Relaxed crystal structures

Li2MgTi3O8 (R3m), relaxed in r2SCAN:
{"group": "R3m", "cell": {"a": 5.927, "c": 14.367}, "sites": [["Li", "3a", 0, 0, 0], ["Li", "3a", 0, 0, 0.3832], ["Mg", "3a", 0, 0, 0.6191], ["Ti", "9b", 0.169, 0.831, 0.8337], ["O", "3a", 0, 0, 0.2421], ["O", "3a", 0, 0, 0.7588], ["O", "9b", 0.1529, 0.8471, 0.0974], ["O", "9b", 0.1805, 0.8195, 0.574]]}

LiFeTiO4 (Imma), relaxed in r2SCAN:
{"group": "Imma", "cell": {"a": 5.912, "b": 5.926, "c": 8.388}, "sites": [["Li", "4e", 0, 0.25, 0.3804], ["Fe", "4a", 0, 0, 0], ["Ti", "4d", 0.25, 0.25, 0.75], ["O", "8h", 0, -0.0286, 0.244], ["O", "8i", 0.2275, 0.25, -0.0179]]}

LiScTi3O8 (R3m), relaxed in r2SCAN:
{"group": "R3m", "cell": {"a": 5.907, "c": 15.218}, "sites": [["Sc", "3a", 0, 0, 0], ["Li", "3a", 0, 0, 0.3824], ["Ti", "9b", 0.1645, 0.8355, 0.8338], ["O", "3a", 0, 0, 0.2342], ["O", "3a", 0, 0, 0.7663], ["O", "9b", 0.1511, 0.8489, 0.0926], ["O", "9b", 0.185, 0.815, 0.5699]]}

LiMnTiO4 (Imma), relaxed in r2SCAN:
{"group": "Imma", "cell": {"a": 5.82, "b": 5.723, "c": 8.83}, "sites": [["Li", "4e", 0, 0.25, 0.3846], ["Mn", "4a", 0, 0, 0], ["Ti", "4d", 0.25, 0.25, 0.75], ["O", "8h", 0, -0.0252, 0.2519], ["O", "8i", 0.2209, 0.25, -0.0217]]}

Li2CdTi3O8 (R-3m), relaxed in r2SCAN:
{"group": "R-3m", "cell": {"a": 5.929, "c": 16.193}, "sites": [["Cd", "3a", 0, 0, 0], ["Li", "6c", 0, 0, 0.4008], ["Ti", "9d", 0.5, 0, 0.5], ["O", "6c", 0, 0, 0.2307], ["O", "18h", 0.1547, 0.8453, 0.102]]}

LiScTiO4 (Cmcm), relaxed in r2SCAN:
{"group": "Cmcm", "cell": {"a": 5.772, "b": 8.795, "c": 6.345}, "sites": [["Sc", "4a", 0, 0, 0], ["Ti", "4c", 0, 0.3513, 0.25], ["Li", "4c", 0, 0.6642, 0.25], ["O", "8f", 0, 0.2362, 0.0199], ["O", "8g", 0.2504, 0.4866, 0.25]]}
